Relaxed crystal structures

KPd2S3 (R-3m), relaxed in r2SCAN:
{"group": "R-3m", "cell": {"a": 6.989, "c": 19.459}, "sites": [["K", "6c", 0, 0, 0.1937], ["Pd", "3a", 0, 0, 0], ["Pd", "9e", 0.5, 0, 0], ["S", "18h", 0.1634, 0.8366, 0.6037]]}

NaNi2S3 (R-3m), relaxed in r2SCAN:
{"group": "R-3m", "cell": {"a": 6.565, "c": 17.46}, "sites": [["Na", "6c", 0, 0, 0.1915], ["Ni", "3a", 0, 0, 0], ["Ni", "9e", 0.5, 0, 0], ["S", "18h", 0.1627, 0.8373, 0.6016]]}

KNi2S3 (P-3m1), relaxed in r2SCAN:
{"group": "P-3m1", "cell": {"a": 6.61, "c": 6.515}, "sites": [["K", "2d", "1/3", "2/3", 0.5891], ["Ni", "1a", 0, 0, 0], ["Ni", "3e", 0.5, 0, 0], ["S", "6i", 0.171, 0.829, 0.1724]]}

NaNi2S3 (P-3m1), relaxed in r2SCAN:
{"group": "P-3m1", "cell": {"a": 6.591, "c": 5.812}, "sites": [["Na", "2d", "1/3", "2/3", 0.5876], ["Ni", "1a", 0, 0, 0], ["Ni", "3e", 0.5, 0, 0], ["S", "6i", 0.1714, 0.8286, 0.1933]]}

KNi2S3 (Cmcm), relaxed in r2SCAN:
{"group": "Cmcm", "cell": {"a": 8.718, "b": 10.688, "c": 5.438}, "sites": [["K", "4c", 0.5, 0.1676, 0.25], ["Ni", "8e", 0.3443, 0.5, 0], ["S", "4c", 0.5, 0.6038, 0.25], ["S", "8g", 0.2154, 0.3841, 0.25]]}

KNi2S3 (R-3m), relaxed in r2SCAN:
{"group": "R-3m", "cell": {"a": 6.712, "c": 21.473}, "sites": [["K", "6c", 0, 0, 0.1638], ["Ni", "3a", 0, 0, 0], ["Ni", "9e", 0.5, 0, 0], ["S", "18h", 0.8277, 0.1723, 0.0502]]}
